SrYF5 (P-1)

SrYF5 was built from CaAuF5 (P-1; itself a constructed crystal) by replacing Ca by Sr, then replacing Au by Y.

Method
Our DFT code relaxed the cell in PBEsol, with our DFT code's soft PAW datasets, plane waves to 420 eV, Gaussian smearing of 0.02 eV. That geometry also served for G0W0@HSE06 (VASP). A copy was also relaxed with the machine-learned potential PET-MAD-S 1.6.

Computing times, on virtual CPUs of a shared AMD EPYC server
Method | k-points | One run
PBEsol (our DFT code) | 6×6×4 | 36 s on 1 CPU
HLE17 (VASP) | 6×6×4 | not given
HISS (our DFT code) | 3×3×3 | 41 s on 1 CPU
HSE06 (our DFT code) | 3×3×3 | 36 s on 1 CPU
G0W0@HSE06 (VASP) | 3×4×2 | not given
evGW0@PBEsol (VASP) | 3×4×2 | not given
G0W0+BSE (VASP) | 5×5×4 | not given
PET-MAD-S 1.6 | n/a | under 1 s on 1 CPU
One run is the wall time to compute the 7-atom cell from scratch, at fixed geometry with those k-points, plus any analysis of its bands, orbitals and charges, which differs between methods. The time of a method with +BSE in its name includes its semilocal bands and screening, but not the run whose gap it borrows.

The cell's proportions changed by 125% as it relaxed. A machine-learned potential finds that this structure, once disturbed, distorts and gains at least 93 meV per atom. The G0W0@HSE06 gap is rough, as its basis and k-mesh aren't fully converged.

Properties
Method | Band gap (eV) | Formation energy (eV/atom) | Volume per atom (Å³) | Bulk modulus (GPa)
PBEsol | 5.79 | −3.903 | 16.70 | 49
G0W0@HSE06 | 9.86 | n/a | n/a | n/a
PET-MAD-S 1.6 | n/a | −4.217 | 16.80 | 52

In PBEsol the gap is direct; the valence edge is mainly F p; the conduction edge is mainly Sr s and Y s. The self-consistent evGW0@PBEsol in the program VASP gives a band gap of 9.72 eV. r2SCAN in our DFT code has no result, as its relaxation didn't settle in 14 steps. r2SCAN in the program VASP has no result, as its relaxation didn't settle in 14 steps. Excitons were added by the Bethe-Salpeter equation (G0W0+BSE, in VASP), on r2SCAN bands moved rigidly to the gap of G0W0@HSE06. In tests, such excitons' binding energies lay 10 to 90% above those of published calculations. The ions are held still. In a polar crystal their screening weakens the real binding, at times severalfold if it is well under 1 eV. The equation's k-mesh and limited bands can put its refractive index 5% off, or 10% near the absorption edge. Too narrow a borrowed gap puts the excitons too low by as much, and an index too high. In G0W0+BSE, the lowest direct exciton's binding energy is 1.44 eV, the lowest bright exciton's energy is 8.42 eV and the mean refractive index at 589 nm is 1.45. The binding energy counts from the smallest direct gap, and that exciton is bright.

Stability
At 0 K, PBEsol finds it unstable, with imaginary vibration at the zone centre (down to 128i cm⁻¹).

Structure
The crystal is triclinic (P-1). Its primitive cell in extended XYZ format, in Å:
7
Lattice="-4.5505 -0.0269 0.6189 1.4837 -3.2973 -0.0179 0.3999 0.0715 7.7111" pbc="T T T"
F -2.275 -0.013 0.309
F 0.899 -1.668 5.999
F -3.566 -1.584 2.314
F -0.952 -0.477 3.637
F -1.715 -2.776 4.675
Sr 0 0 0
Y 0.942 -1.613 3.847